Crystal record: Cs2NiCl5 (P4/mmm)

This crystal was derived from Cs2CoF5 (P4/mmm; itself a constructed crystal) by replacing Co by Ni, then replacing F by Cl.

Method
The geometry is from r2SCAN (our DFT code, 500 eV cutoff) under symmetry constraints. Values from the hybrid HSE06 (our DFT code) and PBEsol (our DFT code) follow a separate relaxation.

Computing times, on virtual CPUs of a shared AMD EPYC server
Method | k-points | One run
r2SCAN (our DFT code) | 4×4×4 | 96 s on 2 CPUs
PBEsol (our DFT code) | 4×4×4 | 84 s on 1 CPU
rMS-RPBEl (VASP) | 4×4×4 | not given
r2SCAN+rVV10 (our DFT code) | 4×4×4 | 44 s on 2 CPUs
HSE06 (our DFT code) | 4×4×4 | 74 s on 12 CPUs
HISS (our DFT code) | 4×4×4 | 55 s on 12 CPUs
PBEsol+DMFT (w2dynamics) | 8×6×6 | not given
One run is the wall time to compute the 16-atom cell from scratch, at fixed geometry with those k-points, plus any analysis of its bands, orbitals and charges, which differs between methods. DMFT's k-points and times are for primitive cells, which can have fewer atoms, and one run covers its bands and all the iterations of its loop.

Bulk Cs2NiCl5 was computed with one antiparallel order, which can lower its symmetry. At its relaxed geometry under PBEsol, the parallel order ends about 20 meV per magnetic atom higher, and no other order was tried. That test may not hold for r2SCAN, which finds much larger moments.

Structure
data_Cs2NiCl5
_symmetry_space_group_name_H-M 'P4/mmm'
_symmetry_Int_Tables_number 123
_cell_length_a 7.184
_cell_length_b 7.184
_cell_length_c 5.041
_cell_angle_alpha 90
_cell_angle_beta 90
_cell_angle_gamma 90
loop_
_atom_site_label
_atom_site_fract_x
_atom_site_fract_y
_atom_site_fract_z
Cl1 0 0 0.5
Cl2 0.2201 0.2201 0
Ni1 0 0 0
Cs1 0 0.5 0.5

Properties
Band gap (eV): r2SCAN gives 0.93, HSE06 gives 1.85, PBEsol gives 0.48
Formation energy (eV/atom): r2SCAN gives −1.594, HSE06 gives −1.498, PBEsol gives −1.386
Volume per atom (Å³): r2SCAN gives 32.52, HSE06 gives 33.51, PBEsol gives 30.93
Bulk modulus (GPa): r2SCAN gives 14, HSE06 gives 12, PBEsol gives 14

In r2SCAN the gap is nearly direct; the valence edge is mainly Cl p and Ni d; the conduction edge is mainly Cl p and Ni d. Dynamical mean-field theory (PBEsol+DMFT in w2dynamics; U = 8.9 eV and J = 0.93 eV on Ni d; a static U of 4 eV on Cl p) describes the paramagnet at 600 K. Such results depend on U and J, and some true Mott insulators stay metals. The paramagnet is a metal whose quasiparticles are damped, so its mass enhancement is rough. It has a mass enhancement of 4.4 and unscreened d moments of up to 0.9 μB.

Stability
At 0 K, PBEsol finds no imaginary vibration at the zone centre.